Relaxed surfaces of Sc11Ge10 (I4/mmm)

Miller indices refer to the conventional cell with roughly a = 10.3 Å, c = 15.3 Å. A slab's termination, or an adsorbate's site, needn't be the most stable one. Unless it was free, the lattice is the bulk crystal's, which may come from another functional.

A (116) slab (100 Ge and 110 Sc atoms), relaxed in r2SCAN:
210
Lattice="14.533 0 0 0 23.1042 0 0 0 28.1435" pbc="T T F"
Ge 7.267 18.8 7.701
Ge 0 5.282 7.819
Ge 0 17.79 8.345
Ge 2.645 2.441 8.521
Ge 11.888 2.441 8.521
Sc 5.29 20.455 8.51
Sc 9.243 20.455 8.51
Sc 5.583 16.942 8.633
Sc 8.95 16.942 8.633
Sc 0 2.604 8.651
Ge 3.562 15.254 8.917
Ge 10.971 15.254 8.917
Sc 2.424 5.072 8.98
Sc 12.109 5.072 8.98
Ge 7.267 7.69 8.966
Sc 5.224 9.477 9.09
Sc 9.309 9.477 9.09
Ge 5.528 0.057 9.206
Ge 9.005 0.057 9.206
Sc 0 7.524 9.343
Sc 0 15.248 9.296
Ge 2.839 7.779 9.378
Ge 11.694 7.779 9.378
Ge 3.703 11.623 9.385
Ge 10.83 11.623 9.385
Sc 2.415 17.611 9.355
Sc 12.118 17.611 9.355
Sc 2.704 0.015 9.565
Sc 11.829 0.015 9.565
Sc 5.534 13.536 9.683
Sc 8.999 13.536 9.683
Sc 4.912 2.701 9.787
Sc 9.621 2.701 9.787
Ge 2.729 20.453 9.938
Ge 11.804 20.453 9.938
Ge 7.267 11.267 10.126
Ge 0 12.234 10.135
Ge 7.267 21.567 10.061
Sc 0 20.323 10.191
Sc 5.491 6.202 10.295
Sc 9.042 6.202 10.295
Ge 0 4.882 10.387
Ge 7.267 15.685 10.41
Ge 4.604 18.751 10.639
Ge 9.929 18.751 10.639
Sc 1.899 10.153 10.744
Sc 12.634 10.153 10.744
Sc 2.404 13.501 10.727
Sc 12.129 13.501 10.727
Ge 7.267 3.683 10.763
Ge 0 0.526 10.912
Sc 7.267 18.784 10.893
Ge 0 17.791 10.952
Sc 1.871 2.686 11.432
Sc 12.662 2.686 11.432
Sc 7.267 0.91 11.465
Ge 4.138 8.463 11.493
Ge 10.395 8.463 11.493
Ge 3.661 4.698 11.589
Ge 10.872 4.698 11.589
Sc 4.824 21.341 11.558
Sc 9.709 21.341 11.558
Sc 7.267 8.589 11.699
Ge 1.804 16.148 11.692
Ge 12.729 16.148 11.692
Sc 4.633 16.281 11.734
Sc 9.9 16.281 11.734
Ge 4.276 0.878 11.784
Ge 10.257 0.878 11.784
Sc 4.965 11.088 11.789
Sc 9.568 11.088 11.789
Sc 1.813 6.671 11.965
Sc 12.72 6.671 11.965
Ge 0 14.366 12.188
Sc 2.349 18.956 12.294
Sc 12.184 18.956 12.294
Ge 0 8.785 12.447
Ge 7.267 5.562 12.489
Ge 4.627 13.751 12.52
Ge 9.906 13.751 12.52
Sc 7.267 13.813 12.673
Sc 1.808 22.33 12.681
Sc 12.725 22.33 12.681
Ge 7.267 21.18 12.765
Ge 0 4.446 12.967
Sc 5.424 3.269 13.071
Sc 9.109 3.269 13.071
Ge 2.659 11.89 13.144
Ge 11.874 11.89 13.144
Sc 0 11.79 13.19
Ge 0 20.006 13.217
Sc 4.887 6.627 13.368
Sc 9.647 6.627 13.368
Ge 7.267 16.839 13.357
Ge 7.267 11.086 13.494
Ge 3.029 1.621 13.91
Ge 11.504 1.621 13.91
Sc 2.39 14.513 13.927
Sc 12.143 14.513 13.927
Sc 5.451 18.936 13.878
Sc 9.082 18.936 13.878
Sc 0 17.032 13.956
Sc 2.633 9.392 14.072
Ge 5.476 9.392 14.072
Ge 9.057 9.392 14.072
Sc 11.9 9.392 14.072
Ge 3.634 20.944 14.072
Ge 10.899 20.944 14.072
Sc 0 1.752 14.188
Sc 2.39 4.271 14.217
Sc 12.143 4.271 14.217
Ge 3.029 17.163 14.233
Ge 11.504 17.163 14.233
Sc 5.451 22.952 14.265
Sc 9.082 22.952 14.265
Ge 7.267 7.698 14.649
Ge 7.267 1.944 14.786
Sc 4.887 12.157 14.775
Sc 9.647 12.157 14.775
Ge 0 21.882 14.926
Ge 2.659 6.894 14.999
Ge 11.874 6.894 14.999
Sc 0 6.994 14.953
Sc 5.424 15.515 15.073
Sc 9.109 15.515 15.073
Ge 0 14.338 15.176
Ge 7.267 20.708 15.378
Sc 7.267 4.97 15.47
Sc 1.808 19.558 15.462
Sc 12.725 19.558 15.462
Ge 4.627 5.033 15.624
Ge 9.906 5.033 15.624
Ge 0 9.999 15.697
Ge 7.267 13.222 15.654
Sc 2.349 22.932 15.85
Sc 12.184 22.932 15.85
Ge 0 4.418 15.955
Sc 1.813 12.113 16.179
Sc 12.72 12.113 16.179
Sc 4.633 2.503 16.409
Sc 9.9 2.503 16.409
Sc 4.965 7.696 16.355
Sc 9.568 7.696 16.355
Sc 7.267 10.195 16.444
Ge 4.276 17.906 16.36
Ge 10.257 17.906 16.36
Ge 1.804 2.636 16.452
Ge 12.729 2.636 16.452
Ge 3.661 14.086 16.555
Ge 10.872 14.086 16.555
Sc 4.824 20.547 16.585
Sc 9.709 20.547 16.585
Ge 4.138 10.321 16.651
Ge 10.395 10.321 16.651
Sc 1.871 16.098 16.712
Sc 12.662 16.098 16.712
Sc 7.267 17.874 16.678
Ge 0 0.993 17.191
Ge 0 18.258 17.232
Sc 7.267 0 17.251
Sc 2.404 5.282 17.416
Sc 12.129 5.282 17.416
Sc 1.899 8.631 17.399
Sc 12.634 8.631 17.399
Ge 7.267 15.101 17.381
Ge 4.604 0.033 17.504
Ge 9.929 0.033 17.504
Ge 7.267 3.099 17.734
Sc 5.491 12.582 17.848
Sc 9.042 12.582 17.848
Ge 0 13.902 17.757
Ge 0 6.55 18.008
Ge 7.267 7.517 18.017
Sc 0 21.565 17.953
Ge 7.267 20.321 18.083
Ge 2.729 21.435 18.205
Ge 11.804 21.435 18.205
Sc 4.912 16.083 18.356
Sc 9.621 16.083 18.356
Sc 5.534 5.247 18.46
Sc 8.999 5.247 18.46
Sc 2.704 18.769 18.579
Sc 11.829 18.769 18.579
Sc 2.415 1.173 18.789
Sc 12.118 1.173 18.789
Sc 0 3.535 18.847
Ge 3.703 7.161 18.758
Ge 10.83 7.161 18.758
Ge 2.839 11.005 18.765
Ge 11.694 11.005 18.765
Sc 0 11.26 18.801
Ge 5.528 18.727 18.937
Ge 9.005 18.727 18.937
Sc 5.224 9.307 19.054
Sc 9.309 9.307 19.054
Ge 3.562 3.53 19.226
Ge 10.971 3.53 19.226
Ge 7.267 11.094 19.178
Sc 2.424 13.712 19.163
Sc 12.109 13.712 19.163
Sc 5.583 1.842 19.511
Sc 8.95 1.842 19.511
Sc 0 16.18 19.492
Ge 2.645 16.343 19.623
Ge 11.888 16.343 19.623
Sc 5.29 21.433 19.633
Sc 9.243 21.433 19.633
Ge 0 0.994 19.799
Ge 0 13.501 20.325
Ge 7.267 23.088 20.442

A (323) slab (100 Ge and 110 Sc atoms), relaxed in r2SCAN:
210
Lattice="17.961 0 0 -3.5838 18.086 0 0 0 27.1489" pbc="T T F"
Ge 7.376 4.973 7.645
Sc 1.656 14.026 7.697
Ge 0.088 11.863 7.835
Ge 11.609 17.2 7.777
Ge -0.211 6.17 7.904
Ge 13.824 12.875 7.936
Sc 2.24 4.922 8.104
Sc -0.558 8.95 8.061
Ge 10.8 9.282 8.091
Sc 10.076 15.047 8.149
Sc 3.474 16.742 8.101
Ge 5.012 0.463 8.177
Ge 4.3 14.016 8.178
Ge 14.774 3.723 8.339
Sc 9.709 6.679 8.286
Ge 15.694 11.241 8.434
Sc 12.181 4.303 8.452
Sc 16.862 0.935 8.59
Sc 10.271 0.982 8.74
Sc 6.971 2.234 8.706
Ge 1.247 2.32 8.678
Ge 5.191 4.487 8.727
Sc 8.31 10.189 8.688
Sc 3.206 11.466 8.816
Ge 8.294 13.072 8.768
Sc -1.598 14.031 8.783
Ge 9.446 3.734 8.92
Sc 15.263 6.405 8.939
Sc 5.981 7.289 8.851
Sc 13.624 9.453 8.877
Sc 13.463 15.531 8.95
Ge 0.907 16.241 8.922
Sc 13.639 1.375 8.977
Ge 1.913 9.147 9.04
Ge 8.571 17.087 9.013
Ge 3.327 7.132 9.07
Sc 11.171 11.823 9.094
Ge 5.69 10.009 9.157
Sc 6.507 15.373 9.197
Ge 12.43 6.852 9.475
Sc -1.589 17.528 9.473
Sc 3.728 2.325 9.641
Sc 17.147 4.054 9.622
Ge 0.968 13.046 10.134
Ge 4.842 17.699 10.23
Ge 8.384 7.666 10.306
Sc 0.852 6.953 10.365
Ge 11.567 14.246 10.409
Ge 11.522 2.662 10.518
Sc 5.979 12.382 10.455
Sc 7.548 5.032 10.564
Ge 16.251 8.551 10.552
Sc 11.1 17.117 10.56
Ge 1.82 4.064 10.749
Sc 14.032 12.812 10.683
Sc 3.368 14.667 10.652
Ge 15.758 1.748 10.845
Sc 10.638 8.945 10.945
Ge 8.789 11.757 10.934
Sc 5.741 0.07 10.996
Sc 3.91 9.067 11.015
Sc 0.606 10.343 11.088
Ge 13.822 17.382 11.139
Ge 5.832 3.057 11.242
Sc 13.957 4.222 11.178
Ge 12.792 10.416 11.16
Ge -2.688 15.287 11.165
Sc 10.856 5.494 11.326
Sc 3.961 5.563 11.348
Sc 9.02 14.553 11.329
Ge -1.139 12.778 11.446
Sc 0.013 15.477 11.441
Sc 0.588 1.729 11.462
Ge 16.285 6.099 11.523
Sc 7.732 17.726 11.512
Sc 8.657 2.05 11.601
Ge 3.218 11.871 11.624
Ge 3.146 0.296 11.705
Ge 6.121 7.052 11.737
Sc 7.156 9.66 11.689
Ge 13.483 1.319 11.933
Sc 13.697 7.57 11.886
Ge 6.304 14.895 11.986
Sc 15.327 10.48 12.224
Sc 11.045 12.252 12.441
Ge 16.434 3.434 12.566
Sc 12.725 15.177 12.726
Ge 2.169 7.7 12.836
Ge 9.017 4.378 12.941
Ge 2.386 15.665 12.859
Ge 5.149 10.922 12.97
Sc 3.494 2.591 13.109
Sc 0.793 4.893 13.106
Sc 8.529 7.231 13.117
Sc 1.261 13.165 13.076
Ge 10.166 16.649 13.108
Sc 11.454 2.917 13.249
Ge 9.515 9.983 13.238
Sc 4.51 17.085 13.301
Ge 6.305 1.709 13.422
Sc -0.542 8.162 13.436
Ge 13.653 12.359 13.417
Sc -2.224 17.251 13.39
Sc 16.105 0.422 13.546
Ge 12.645 5.373 13.596
Ge 11.196 7.47 13.553
Sc 7.735 12.422 13.603
Ge 10.187 0.484 13.732
Sc 6.421 4.681 13.713
Ge -0.426 11.135 13.727
Sc 4.52 13.679 13.759
Sc -2.214 13.844 13.848
Ge 14.326 2.86 13.911
Sc 12.386 9.926 13.9
Sc 15.311 5.612 14.032
Sc 5.087 7.95 14.043
Sc 2.385 10.252 14.04
Ge 10.091 14.28 14.041
Sc 1.035 17.765 14.073
Ge 0.731 1.921 14.179
Ge 14.824 8.465 14.208
Ge 3.711 5.143 14.313
Ge -0.09 15.264 14.289
Sc 7.532 15.752 14.423
Ge 7.406 9.409 14.583
Sc 12.795 0.592 14.708
Sc 8.513 2.363 14.925
Ge 10.357 11.524 15.216
Ge 13.953 16.034 15.163
Sc 10.144 5.273 15.263
Ge -0.241 5.791 15.412
Ge 2.733 12.547 15.444
Ge 2.662 0.972 15.525
Sc 16.684 3.183 15.459
Sc 15.184 10.793 15.548
Ge 7.555 6.744 15.626
Sc 12.525 13.203 15.637
Ge 7.019 0.065 15.703
Sc 5.291 11.114 15.687
Sc 2.283 15.452 15.708
Sc 1.919 7.28 15.801
Sc 12.985 7.349 15.823
Sc 11.237 16.377 15.82
Ge 0.048 9.786 15.907
Ge 11.049 2.427 15.989
Sc 9.884 8.621 15.971
Ge 6.435 13.547 16.01
Ge 4.984 15.642 15.984
Sc 5.274 2.5 16.061
Sc 1.969 3.776 16.134
Ge 15.052 1.087 16.215
Sc 13.203 3.898 16.204
Sc 0.138 12.773 16.153
Ge 8.083 11.096 16.304
Ge 4.059 8.779 16.4
Sc 9.808 0.031 16.466
Sc -1.072 16.262 16.497
Ge 7.59 4.292 16.597
Sc 16.293 7.811 16.585
Ge 12.319 10.181 16.631
Sc 9.157 13.812 16.589
Sc 17.862 0.461 16.694
Ge 8.69 16.683 16.74
Ge 15.457 5.177 16.843
Sc 5.028 5.89 16.784
Ge -2.546 13.23 16.919
Ge 1.328 17.883 17.015
Sc 6.694 8.789 17.527
Sc 2.152 10.518 17.508
Ge 11.411 5.991 17.674
Sc 3.885 13.401 17.676
Ge 0.19 2.834 17.992
Sc 13.75 15.556 17.951
Sc 12.67 1.02 18.055
Ge 3.967 3.696 18.108
Ge 2.553 5.712 18.078
Ge 11.686 13.842 18.136
Sc 8.578 6.438 18.21
Ge 14.395 9.11 18.229
Sc 10.201 11.468 18.172
Ge 1.389 14.688 18.227
Sc 6.793 15.399 18.199
Sc 2.674 1.377 18.333
Sc 10.217 3.39 18.272
Sc -0.101 5.554 18.298
Ge 0.688 8.356 18.422
Sc -1.092 10.609 18.443
Sc 13.569 11.861 18.409
Sc 3.893 16.898 18.365
Ge 11.963 17.857 18.38
Sc 15.53 2.654 18.461
Ge 4.633 10.523 18.471
Sc 6.978 11.908 18.559
Ge 8.146 1.602 18.715
Sc 11.659 8.54 18.697
Ge 9.067 9.12 18.81
Sc 14.132 6.164 18.863
Sc 3.64 7.921 19.045
Ge 0.868 12.38 18.972
Sc -1.178 14.187 19.048
Sc 10.181 15.882 19
Ge -2.005 16.913 18.971
Ge 13.041 3.561 19.058
Sc 6.437 3.894 19.088
Ge 6.091 6.673 19.245
Ge 6.433 18.054 19.212
Ge 5.792 0.98 19.314
Ge 8.648 13.729 19.372
Ge -1.496 7.87 19.504
Sc 0.64 16.903 19.452

A (312) slab (80 Ge and 88 Sc atoms), relaxed in r2SCAN:
168
Lattice="10.554 0 0 1.0959 25.6039 0 0 0 26.865" pbc="T T F"
Ge 0.303 6.314 7.397
Ge 3.761 8.566 7.773
Sc 0.989 9.001 7.768
Sc 6.65 9.561 8.032
Sc 5.714 22.156 8.021
Ge 5.612 0.531 8.111
Sc 0.715 3.794 8.149
Sc 8.266 5.1 8.116
Ge 10.154 13.983 8.054
Ge 7.907 20.662 8.066
Ge 5.969 12.182 8.152
Ge 3.112 22.623 8.336
Ge 1.268 1.103 8.421
Sc 8.992 1.753 8.643
Ge 5.282 4.974 8.646
Sc 2.758 6.13 8.609
Sc 2.345 14.301 8.641
Ge 0.843 11.896 8.729
Sc 6.244 18.555 8.706
Sc 8.418 23.911 8.696
Ge 6.547 2.848 8.804
Sc 3.516 11.008 8.877
Sc 2.64 17.769 8.887
Ge 4.113 20.174 8.992
Ge 9.256 9.404 9.148
Sc 7.991 15.635 9.302
Ge 7.707 7.43 9.368
Sc 9.462 18.695 9.371
Sc 4.404 25.123 9.422
Sc 3.754 2.684 9.505
Sc 8.443 12.024 9.495
Ge 10.931 16.165 9.463
Ge 4.772 16.236 9.667
Ge 9.502 21.482 9.815
Sc 1.38 24.133 9.751
Sc 1.535 20.762 9.87
Sc 5.145 7.702 10.037
Sc 10.374 6.893 10.085
Ge 2.502 8.593 10.066
Ge 9.546 4.059 10.334
Sc 5.214 13.541 10.349
Ge 5.926 10.8 10.373
Ge 6.42 23.523 10.392
Ge 9.869 25.579 10.518
Ge 1.551 4.606 10.7
Sc 6.122 0.65 10.799
Ge 2.49 12.617 10.916
Sc 6.957 20.912 10.937
Sc 0.906 1.71 11.006
Sc 10.565 13.779 10.975
Sc 3.905 22.269 11.02
Ge 4.341 5.185 11.085
Ge 1.139 18.253 11.109
Sc 0.602 10.154 11.206
Ge 7.392 18.161 11.202
Ge 7.854 14.118 11.377
Sc 7.385 5.631 11.468
Sc 2.764 15.615 11.549
Sc 4.29 18.845 11.47
Sc 7.777 9.18 11.612
Sc 8.968 23.306 11.822
Ge 3.633 1.064 11.935
Sc 8.33 2.349 12.031
Ge 5.638 3.246 12.02
Ge 1.15 22.524 11.971
Ge 3.106 24.705 12.063
Sc 3.939 10.278 12.244
Sc 2.433 7.069 12.318
Ge 9.334 11.702 12.297
Sc 9.449 16.702 12.33
Sc 6.171 15.76 12.547
Sc 9.831 20.09 12.469
Ge 2.348 20.397 12.594
Ge 5.452 7.682 12.767
Ge 9.853 7.666 12.835
Sc 2.826 3.502 12.856
Sc 6.646 12.089 12.873
Ge 4.122 13.2 12.924
Sc 5.841 24.093 12.975
Sc 10.295 4.911 13.116
Sc 11.132 25.117 13.075
Ge 5.135 21.226 13.229
Ge 7.337 0.074 13.263
Ge 0.817 15.091 13.328
Ge 0.279 2.263 13.537
Ge 4.313 17.28 13.602
Ge 7.611 21.733 13.636
Sc 1.355 12.444 13.75
Sc 1.614 17.842 13.79
Ge 7.528 4.155 13.941
Sc 6.905 18.866 13.89
Sc 5.004 5.266 13.992
Ge 1.797 9.689 14.03
Sc 8.824 13.853 14.009
Ge 6.198 9.673 14.098
Sc 5.478 1.595 14.318
Ge 10.398 22.561 14.271
Sc 2.915 22.869 14.396
Sc 2.201 0.653 14.535
Sc 9.217 10.286 14.547
Ge 2.316 5.653 14.568
Sc 7.711 7.077 14.621
Ge 6.012 14.108 14.845
Sc 3.32 15.006 14.834
Ge 9.64 18.254 14.802
Ge 8.017 16.291 14.93
Ge 1.042 20.435 14.894
Sc 3.778 19.653 15.043
Sc 8.886 1.74 15.316
Sc 3.873 8.174 15.253
Sc 4.265 11.723 15.397
Sc 8.456 24.113 15.395
Ge 3.796 3.236 15.488
Sc 0.494 7.201 15.659
Ge 5.354 24.798 15.663
Ge 7.309 12.17 15.78
Sc 8.841 20.69 15.845
Ge 11.607 24.706 15.756
Sc 1.085 3.576 15.89
Ge 9.16 4.738 15.949
Sc 10.744 15.644 15.859
Sc 5.789 22.046 15.928
Sc 5.528 16.705 16.066
Ge 10.099 12.749 16.165
Ge 2.877 17.38 16.347
Sc 6.436 3.814 16.516
Ge 5.724 6.555 16.492
Ge 2.104 13.296 16.531
Ge 6.326 19.436 16.473
Ge 9.148 8.761 16.799
Sc 6.505 9.653 16.828
Sc 1.276 10.462 16.78
Ge 3.243 21.477 17.05
Sc 11.211 22.196 16.995
Sc 0.812 18.825 17.114
Ge 6.878 1.118 17.198
Ge 0.719 1.19 17.402
Sc 3.207 5.331 17.37
Sc 7.896 14.671 17.36
Sc 8.342 17.836 17.443
Ge 3.942 9.925 17.497
Sc 3.284 24.264 17.494
Sc 3.659 1.72 17.563
Ge 2.394 7.951 17.717
Ge 8.633 22.785 17.873
Sc 8.134 6.347 17.988
Sc 10.106 25.19 17.978
Ge 0.253 5.459 18.136
Ge 5.103 14.507 18.061
Sc 9.305 3.054 18.224
Ge 6.368 12.381 18.219
Sc 2.658 15.602 18.222
Sc 4.328 19.048 18.169
Sc 6.502 24.404 18.159
Sc 8.891 11.225 18.256
Ge 10.381 16.252 18.444
Ge 9.634 20.336 18.529
Ge 5.681 5.173 18.713
Sc 3.384 12.255 18.749
Sc 10.935 13.561 18.716
Ge 1.496 3.372 18.811
Sc 5 7.794 18.833
Ge 6.038 16.823 18.754
Sc 7.032 20.802 18.844
Ge 4.839 22.297 18.799
Sc 10.661 8.353 19.097
Ge 7.889 8.789 19.092
Ge 0.793 11.041 19.468

A (314) slab (100 Ge and 110 Sc atoms), relaxed in r2SCAN:
210
Lattice="10.554 0 0 -0.548 30.918 0 0 0 27.6737" pbc="T T F"
Sc 7.683 4.874 7.638
Ge 8.499 2.136 7.804
Ge 7.091 17.552 7.834
Sc 8.04 20.179 7.837
Sc 9.595 16.464 7.983
Sc 5.954 1.212 8.345
Ge 5.8 6.553 8.313
Ge 0.191 8.456 8.273
Ge 3.24 18.99 8.391
Ge 1.994 3.663 8.521
Sc 4.561 16.652 8.511
Ge 10.067 21.797 8.48
Ge 6.03 29.513 8.5
Sc 7.793 27.166 8.582
Ge -0.286 25.725 8.742
Sc 1.804 14.179 8.816
Ge 1.769 16.877 8.823
Sc 5.344 24.706 8.759
Ge 4.795 27.376 8.782
Sc 3.175 29.721 8.808
Ge 9.541 6.368 8.861
Sc 7.71 8.513 8.887
Ge 4.613 13.939 8.933
Ge 5.621 10.155 8.986
Ge 6.238 21.896 8.967
Sc 8.346 23.854 9.044
Sc 0.792 0.644 9.074
Sc 4.631 4.342 9.147
Sc 7.06 12.333 9.118
Ge 9.478 13.968 9.131
Ge 3.436 1.75 9.184
Sc 0.524 19.443 9.19
Sc 10.056 3.676 9.437
Sc 1.769 6.253 9.352
Sc 0.185 11.198 9.416
Sc 3.26 21.432 9.594
Sc 2.162 26.616 9.622
Ge 7.301 3.207 9.81
Ge 8.57 18.261 9.79
Ge 9.021 29.172 9.968
Sc 3.524 11.547 10.098
Sc 7.269 15.535 10.072
Sc 8.325 0.601 10.21
Sc 5.817 19.4 10.156
Ge 3.302 24.032 10.195
Sc 4.667 7.977 10.303
Ge 1.935 9.028 10.281
Sc 0.543 23.535 10.337
Ge 0.939 28.994 10.392
Ge 8.654 10.537 10.837
Ge 6.989 25.698 10.8
Ge 5.057 30.731 10.754
Sc 7.305 5.647 10.913
Sc 0.137 16.154 11.024
Sc 8.672 21.047 10.996
Sc 2.771 18.411 11.082
Sc 9.995 8.153 11.154
Ge 5.531 13.271 11.252
Ge 5.327 17.005 11.303
Sc 9.731 26.671 11.252
Ge 0.275 1.641 11.397
Ge 1.376 13.174 11.378
Ge 1.252 20.928 11.399
Ge 3.758 28.637 11.377
Sc 2.853 0.236 11.522
Sc 2.17 3.621 11.466
Ge 10.374 5.48 11.493
Sc 3.39 15.119 11.513
Sc 5.834 22.85 11.468
Sc 6.769 28.504 11.604
Ge 4.304 5.45 11.682
Ge 7.311 8.133 11.701
Sc 6.045 10.602 11.728
Sc 5.637 2.517 11.768
Sc 4.465 25.942 11.817
Sc 8.875 12.931 11.93
Ge 0.004 18.774 11.934
Ge 8.624 23.963 11.852
Ge 1.739 25.485 12.167
Ge 4.013 20.561 12.293
Ge 3.551 9.676 12.351
Sc 7.783 17.977 12.404
Sc 2.164 6.971 12.63
Sc 9.701 30.167 12.578
Sc 8.935 3.089 12.678
Sc 0.897 10.804 12.723
Ge 8.842 15.409 12.736
Sc 2.735 22.972 12.728
Ge 7.529 0.409 12.876
Ge 6.486 20.364 12.892
Ge -0.08 22.231 13.113
Sc 6.112 15.061 13.248
Sc 1.771 27.936 13.214
Ge 1.961 17.021 13.297
Ge 3.769 1.98 13.499
Sc 3.766 12.446 13.497
Sc 5.554 7.478 13.587
Sc 8.338 9.85 13.628
Sc 4.482 30.428 13.589
Sc 4.706 18.093 13.736
Ge 0.641 4.632 13.822
Ge 6.83 4.63 13.766
Ge 0.273 8.431 13.849
Ge 6.815 12.313 13.827
Ge 9.29 20.047 13.847
Ge 5.278 23.929 13.825
Sc 7.197 25.842 13.762
Sc 8.908 6.518 13.911
Sc 0.845 14.267 13.937
Ge 4.91 27.728 13.852
Ge 9.276 27.73 13.908
Sc 7.767 22.51 14.046
Sc 1.069 1.932 14.085
Sc -0.003 24.882 14.087
Sc 1.785 19.914 14.177
Ge 1.782 30.379 14.174
Ge 3.59 15.339 14.376
Sc 9.993 17.299 14.426
Sc 3.78 4.424 14.46
Ge 5.631 10.129 14.561
Ge 9.124 1.033 14.797
Ge 9.619 11.995 14.782
Sc 2.816 9.388 14.946
Ge 7.263 16.951 14.938
Sc 4.654 21.556 14.951
Sc 3.387 25.389 15.043
Sc 7.17 29.271 14.996
Sc 6.404 2.193 15.096
Sc 8.322 14.383 15.27
Ge 2 22.684 15.322
Ge 1.538 11.798 15.381
Ge 3.812 6.875 15.507
Ge 5.547 13.586 15.74
Sc 7.23 19.429 15.744
Ge 7.481 8.396 15.822
Sc 1.086 6.418 15.856
Sc 10.06 21.758 15.946
Sc -0.086 29.843 15.906
Ge 8.794 24.227 15.972
Ge 1.247 26.91 15.992
Sc 9.336 3.856 16.07
Sc 3.246 1.206 16.152
Sc 10.271 9.51 16.206
Sc 2.161 17.241 16.161
Ge 5.731 26.88 16.181
Sc 3.381 28.739 16.208
Ge 1.793 3.723 16.296
Ge 4.299 11.432 16.275
Ge 4.175 19.186 16.295
Ge 5.276 30.719 16.277
Sc 6.374 5.689 16.421
Ge 0.224 15.355 16.37
Ge 0.02 19.089 16.422
Sc 6.11 24.207 16.52
Sc 2.78 13.949 16.592
Sc 7.433 11.313 16.678
Sc 5.414 16.206 16.65
Ge 7.451 21.823 16.837
Sc 8.8 26.713 16.761
Ge 0.494 1.629 16.92
Ge 9.116 6.662 16.874
Ge 4.612 3.365 17.281
Sc 5.008 8.825 17.337
Ge 3.616 23.331 17.392
Sc 0.884 24.383 17.371
Sc 8.328 0.841 17.463
Ge 2.249 8.327 17.479
Sc 10.288 12.96 17.518
Sc 8.836 16.825 17.602
Sc 2.027 20.813 17.576
Ge 7.084 3.188 17.706
Ge 7.535 14.099 17.883
Ge 8.804 29.152 17.864
Sc 3.389 5.744 18.052
Sc 2.291 10.927 18.08
Sc 6.049 28.683 18.237
Sc 5.366 21.162 18.258
Sc 3.782 26.107 18.321
Sc 5.027 12.917 18.484
Ge 6.627 18.392 18.543
Sc 0.92 28.018 18.527
Ge 2.115 30.61 18.489
Sc 5.306 0.798 18.6
Sc 7.759 8.505 18.63
Sc 9.045 20.026 18.556
Ge 9.867 10.463 18.706
Ge 0.938 18.421 18.741
Ge -0.07 22.205 18.688
Sc 8.395 23.847 18.786
Ge 6.564 25.992 18.813
Sc 2.376 2.639 18.865
Ge 0.756 4.984 18.891
Ge 5.837 6.635 18.932
Sc 0.207 7.654 18.915
Ge 3.782 15.482 18.851
Sc 3.747 18.18 18.857
Sc 8.312 5.194 19.092
Ge 10.075 2.847 19.174
Ge 6.038 10.562 19.194
Sc 0.99 15.708 19.162
Ge 3.557 28.697 19.152
Sc 0.145 0.23 19.329
Ge 2.311 13.37 19.283
Ge 5.36 23.904 19.401
Ge -0.249 25.807 19.361
Sc 6.51 15.896 19.691
Sc 8.065 12.181 19.837
Ge 9.014 14.808 19.84
Ge 7.606 30.224 19.869
Sc 8.422 27.485 20.036
